Relaxed structures from a DFT study of Si3Ge (P-4m2) with Sb on 3.12% of the Ge sites (3.8×10²⁰ cm⁻³); ordered alloy, periodic array of neutral dopants, at the undoped r2SCAN lattice

They can include metastable forms, forms that only their symmetry keeps from distorting, and reference structures, such as a clean host or a free molecule. Many lattices were held, and may come from another functional.

A doped cell (31 Ge, 1 Sb and 96 Si atoms), relaxed in r2SCAN on the undoped crystal's lattice:
128
Lattice="7.7711 7.7711 10.9852 7.7711 -7.7711 -10.9852 -7.7711 7.7711 -10.9852" pbc="T T T"
Si 1.942 0 -17.87
Ge 0 0 -16.467
Ge 0 3.885 -16.473
Si 3.884 -1.944 -15.071
Si 0 1.945 -15.069
Si 3.884 1.944 -15.071
Si 1.942 -1.943 -13.73
Si -1.942 1.943 -13.73
Si 1.942 1.943 -13.73
Si -1.94 5.825 -13.731
Si 1.94 5.825 -13.731
Si 5.818 -3.878 -12.39
Si 1.942 0 -12.391
Si 5.827 0 -12.39
Si -1.938 3.884 -12.391
Si 1.938 3.884 -12.391
Si 5.818 3.878 -12.39
Ge 3.878 -3.878 -10.985
Ge 0 0 -10.985
Ge 3.884 0 -10.988
Ge -3.878 3.878 -10.985
Ge 0 3.884 -10.982
Ge 3.878 3.878 -10.985
Ge -3.846 7.771 -10.968
Ge 0 7.771 -10.981
Ge 3.846 7.771 -10.968
Si 3.884 -1.938 -9.58
Si 7.771 -1.927 -9.574
Si 0 1.942 -9.58
Si 3.884 1.938 -9.58
Si 7.771 1.927 -9.574
Si -3.878 5.818 -9.581
Si 0 5.827 -9.581
Si 3.878 5.818 -9.581
Si 7.771 -5.691 -9.485
Si 7.771 5.691 -9.485
Si 1.943 -1.942 -8.24
Si 5.825 -1.94 -8.239
Si -1.943 1.942 -8.24
Si 1.943 1.942 -8.24
Si 5.825 1.94 -8.239
Si -5.8 5.82 -8.212
Si -1.939 5.828 -8.235
Si 1.939 5.828 -8.235
Si 5.8 5.82 -8.212
Si -5.8 9.722 -8.212
Si -1.939 9.714 -8.235
Si 1.939 9.714 -8.235
Si 5.8 9.722 -8.212
Si 5.825 -3.874 -6.887
Si 9.717 -3.874 -6.887
Si 1.945 0 -6.901
Si 5.829 0 -6.897
Si 9.713 0 -6.897
Si -1.944 3.884 -6.899
Si 1.944 3.884 -6.899
Si 5.825 3.874 -6.887
Si 9.717 3.874 -6.887
Si -1.943 7.771 -6.896
Si 1.943 7.771 -6.896
Si 5.829 7.771 -6.884
Ge 0 0 -5.503
Ge 3.885 0 -5.497
Ge 7.771 0 -5.493
Ge -3.883 3.888 -5.493
Ge 0 3.89 -5.499
Ge 3.883 3.888 -5.493
Ge 7.771 3.886 -5.488
Ge -3.881 7.771 -5.487
Ge 0 7.771 -5.493
Ge 3.881 7.771 -5.487
Ge -3.883 11.655 -5.493
Ge 3.883 11.655 -5.493
Si 3.897 -1.946 -4.098
Si 7.771 -1.942 -4.088
Si 11.645 -1.946 -4.098
Si 0 1.942 -4.101
Si 3.897 1.946 -4.098
Si 7.771 1.942 -4.088
Si 11.645 1.946 -4.098
Si 0 5.828 -4.089
Si 3.887 5.827 -4.086
Si 7.771 5.826 -4.084
Si 0 9.714 -4.089
Si 3.887 9.715 -4.086
Si -1.951 1.971 -2.773
Si 1.951 1.971 -2.773
Si -1.951 13.571 -2.773
Si 1.951 13.571 -2.773
Si 5.831 1.946 -2.746
Si 9.711 1.946 -2.746
Si -1.943 5.832 -2.75
Si 1.943 5.832 -2.75
Si 5.829 5.829 -2.745
Si -1.943 9.71 -2.75
Si 1.943 9.71 -2.75
Si 2.08 0 -1.5
Si 13.462 0 -1.5
Si 5.844 0 -1.411
Si 9.698 0 -1.412
Si 1.953 3.893 -1.405
Si 5.833 3.887 -1.405
Si 9.709 3.887 -1.405
Si 1.944 7.771 -1.405
Si 5.83 7.771 -1.405
Si 1.953 11.649 -1.405
Sb 0 0 0
Ge 0 3.926 -0.017
Ge 3.893 3.893 0
Ge 7.771 3.887 0.003
Ge 0 7.771 -0.004
Ge 3.887 7.771 -0.003
Ge 0 11.617 -0.017
Si 7.771 1.944 1.405
Si 3.893 1.953 1.405
Si 11.649 1.953 1.405
Si 3.887 5.833 1.405
Si 7.771 5.83 1.405
Si 3.887 9.709 1.405
Si 1.946 5.831 2.746
Si 5.829 5.829 2.745
Si 1.946 9.711 2.746
Si 5.827 3.887 4.086
Si 9.715 3.887 4.086
Si 5.826 7.771 4.084
Ge 7.771 3.881 5.487
Ge 3.886 7.771 5.488
Si 7.771 5.829 6.884
